Relaxed structures from a DFT study of these cases:
- (cyclopentadienyl)tris(dimethylamido)hafnium adsorbed on a full inhibitor layer of trimethoxy(propyl)silane (bound by Si(nPr)(OMe)3 → SiC5H13O2* + CH2O* + ½ H2; 2.0 per nm²) on bare W(110)
- the reaction HfCp(NMe2)3 → C11H22HfN3* + H* (by C-H scission; HfCp(NMe2)3 = (cyclopentadienyl)tris(dimethylamido)hafnium) at a full inhibitor layer of trimethoxy(propyl)silane (bound by Si(nPr)(OMe)3 → SiC5H13O2* + CH2O* + ½ H2; 2.0 per nm²) on bare W(110)
- the reaction [CH2O]* + HfCp(NMe2)3 → NMe2* + [CH2O]Hf(C5H5)(NMe2)2* (HfCp(NMe2)3 = (cyclopentadienyl)tris(dimethylamido)hafnium) at a full inhibitor layer of trimethoxy(propyl)silane (bound by Si(nPr)(OMe)3 → SiC5H13O2* + CH2O* + ½ H2; 2.0 per nm²) on bare W(110)
- the reaction HfCp(NMe2)3 → Hf(C5H5)(NMe2)2* + NMe2* (HfCp(NMe2)3 = (cyclopentadienyl)tris(dimethylamido)hafnium) at a full inhibitor layer of trimethoxy(propyl)silane (bound by Si(nPr)(OMe)3 → SiC5H13O2* + CH2O* + ½ H2; 2.0 per nm²) on bare W(110)
- (cyclopentadienyl)tris(dimethylamido)hafnium adsorbed on a full inhibitor layer of trimethoxy(propyl)silane (bound by Si(nPr)(OMe)3 → SiC5H13O2* + CH2O* + ½ H2; 2.0 per nm²), less one molecule per cell, on bare W(110)
- the reaction HfCp(NMe2)3 → C11H22HfN3* + H* (by C-H scission; HfCp(NMe2)3 = (cyclopentadienyl)tris(dimethylamido)hafnium) at a full inhibitor layer of trimethoxy(propyl)silane (bound by Si(nPr)(OMe)3 → SiC5H13O2* + CH2O* + ½ H2; 2.0 per nm²), less one molecule per cell, on bare W(110)

They can include metastable forms and reference structures, such as a clean host or a free molecule. Learned potentials proposed many of the starting structures, and made any amorphous part.

A slab (C12H30O6Si2W84), relaxed in r2SCAN+rVV10 with the first 42 atoms held:
134
Lattice="12.9382 0 0 -5.9863 11.47 0 0 0 27.5" pbc="T T F"
W 3.862 0.273 6
W 11.586 0.819 6
W 6.373 1.365 6
W 1.159 1.912 6
W 8.883 2.458 6
W 3.669 3.004 6
W -1.545 3.55 6
W 6.179 4.096 6
W 0.965 4.643 6
W 8.69 5.189 6
W 3.476 5.735 6
W -1.738 6.281 6
W 5.986 6.827 6
W 0.772 7.374 6
W 8.497 7.92 6
W 3.283 8.466 6
W -1.931 9.012 6
W 5.793 9.558 6
W 0.579 10.104 6
W -4.635 10.651 6
W 3.09 11.197 6
W 0 0 8.235
W 7.724 0.546 8.235
W 2.51 1.092 8.235
W 10.235 1.639 8.235
W 5.021 2.185 8.235
W -0.193 2.731 8.235
W 7.531 3.277 8.235
W 2.317 3.823 8.235
W 10.042 4.37 8.235
W 4.828 4.916 8.235
W -0.386 5.462 8.235
W 7.338 6.008 8.235
W 2.124 6.554 8.235
W -3.09 7.101 8.235
W 4.635 7.647 8.235
W -0.579 8.193 8.235
W 7.145 8.739 8.235
W 1.931 9.285 8.235
W -3.283 9.832 8.235
W 4.441 10.378 8.235
W -0.772 10.924 8.235
W 6.01 6.815 10.447
W 3.864 0.279 10.496
W 11.578 0.816 10.466
W 6.374 1.355 10.471
W 1.155 1.927 10.471
W 8.882 2.452 10.462
W 3.677 2.993 10.479
W -1.549 3.545 10.475
W 6.181 4.102 10.486
W 0.962 4.664 10.453
W 8.707 5.196 10.492
W 3.485 5.729 10.485
W -1.737 6.29 10.466
W 0.803 7.374 10.454
W 8.495 7.912 10.491
W 3.269 8.455 10.476
W -1.941 9.008 10.474
W 5.783 9.554 10.464
W 0.563 10.108 10.474
W -4.647 10.66 10.455
W 3.083 11.185 10.475
W 7.719 0.555 12.611
W 10.229 1.616 12.643
W -0.202 2.724 12.631
W 7.576 3.258 12.614
W 10.072 4.347 12.6
W 4.833 4.931 12.643
W -0.379 5.433 12.603
W 4.593 7.661 12.642
W -0.548 8.135 12.598
W 7.172 8.756 12.645
W 4.461 10.386 12.63
W 6.933 11.467 12.604
W 2.447 1.093 12.702
W 5.041 2.172 12.714
W 2.335 3.825 12.68
W 7.361 5.995 12.744
W 2.124 6.511 12.742
W -3.047 7.164 12.746
W 1.915 9.318 12.685
W -3.321 9.834 12.656
W -0.796 10.932 12.667
O -2.046 10.025 14.29
O 8.554 6.566 14.409
C -1.94 8.579 14.36
C 7.416 7.378 14.504
H -0.825 8.375 14.587
H 7.683 8.479 14.658
Si 3.092 2.788 14.829
Si 3.468 7.95 14.831
O 2.315 9.263 14.825
O 2.569 1.111 14.905
O 4.791 2.381 14.865
O 2.297 6.674 14.957
H 6.753 7.058 15.307
H -2.442 8.201 15.256
H -4.612 11.038 15.505
H 0.61 1.17 15.614
H 4.967 0.51 15.749
H 6.452 1.508 15.668
H 0.629 5.733 15.671
H 5.722 9.529 15.719
H 2.207 11.103 15.739
C 1.543 0.615 15.765
C 5.377 1.519 15.848
H 0.6 7.507 15.825
H 0.712 10.133 15.765
C 1.229 6.616 15.899
C 1.8 10.093 15.86
H 3.696 5.359 16.311
C 4.301 8.111 16.519
C 2.842 3.41 16.598
H 4.956 7.238 16.624
C 5.137 9.39 16.637
H 1.814 3.77 16.715
H 4.478 10.263 16.689
H 1.868 0.695 16.804
H 5.165 1.916 16.845
H 4.86 4.164 16.803
H 2.08 9.691 16.835
H 1.645 6.536 16.907
C 3.836 4.509 16.981
H 2.948 2.561 17.287
H 3.583 8.041 17.348
H 6.783 8.554 17.769
C 6.072 9.382 17.84
H 6.644 10.31 17.907
C 3.701 4.949 18.434
H 2.692 5.315 18.644
H 4.406 5.747 18.68
H 5.518 9.261 18.775
H 3.889 4.114 19.114
